Relaxed surfaces of MgBiRb (P4/nmm)

Miller indices refer to the conventional cell with roughly a = 4.9 Å, c = 8.8 Å. A slab's termination, or an adsorbate's site, needn't be the most stable one. Unless it was free, the lattice is the bulk crystal's, which may come from another functional.

A (001) slab (4 Bi, 4 Mg and 4 Rb atoms), relaxed in r2SCAN:
12
Lattice="4.9747 0 0 0 4.9747 0 0 0 30.7327" pbc="T T F"
Rb 3.731 3.731 7.981
Bi 1.244 1.244 9.316
Mg 3.731 1.244 11.008
Mg 1.244 3.731 11.008
Bi 3.731 3.731 12.695
Rb 1.244 1.244 14.056
Rb 3.731 3.731 16.676
Bi 1.244 1.244 18.038
Mg 3.731 1.244 19.725
Mg 1.244 3.731 19.725
Bi 3.731 3.731 21.417
Rb 1.244 1.244 22.751
